Relaxed point defects in ScHf2N2 (Immm)

Each is one defect in a periodic cell, named by the atoms that it adds and removes. Nearby atoms may have rearranged, and its site needn't be the most stable one. Unless it was free, the lattice is the bulk crystal's, which may come from another functional.

Ta in place of one Sc atom (Hf20N20Sc9Ta), relaxed in r2SCAN:
50
Lattice="-3.2463 8.8859 0 -4.8695 -6.6644 -4.8682 -8.1159 -2.2215 4.8682" pbc="T T T"
N -6.481 -6.664 -3.27
N -6.485 -2.22 -3.252
N -6.496 2.222 -3.272
Hf -6.47 -4.444 -3.14
Hf -9.717 0.005 -3.14
Hf -6.502 0.004 -3.142
Hf -6.5 4.445 -3.138
Hf -8.096 -6.661 -1.767
Hf -8.105 -2.22 -1.763
Hf -4.865 -2.216 -1.751
Hf -8.109 2.224 -1.754
Hf -4.881 2.224 -1.768
Hf -11.356 -2.216 -1.749
N -11.354 -4.439 -1.618
N -8.106 -4.442 -1.629
N -11.348 0.002 -1.626
N -8.113 0.007 -1.624
N -4.874 0.005 -1.624
N -8.11 4.444 -1.621
N -4.872 4.445 -1.629
Sc -12.975 -4.414 0.006
Sc -9.727 -4.432 0.005
Ta -16.227 0.002 0.002
Sc -12.971 0.004 0.002
Sc -9.731 0.003 0.003
Sc -6.491 0.002 0
Sc -3.251 0.005 0.002
Sc -9.734 4.446 0.002
Sc -6.494 4.438 -0.002
Sc -3.246 4.422 -0.001
N -11.349 -4.441 1.633
N -8.113 -4.439 1.626
N -11.348 0.001 1.627
N -8.11 0 1.627
N -4.873 0.003 1.628
N -8.116 4.448 1.634
N -4.868 4.445 1.621
Hf -11.343 -2.218 1.773
Hf -8.111 -2.218 1.758
Hf -11.357 2.222 1.756
Hf -8.117 2.226 1.766
Hf -4.865 2.221 1.751
Hf -8.126 6.667 1.771
Hf -9.723 -4.44 3.141
Hf -9.719 0.001 3.145
Hf -6.503 0 3.144
Hf -9.752 4.449 3.143
N -9.727 -2.218 3.275
N -9.736 2.223 3.254
N -9.742 6.668 3.274
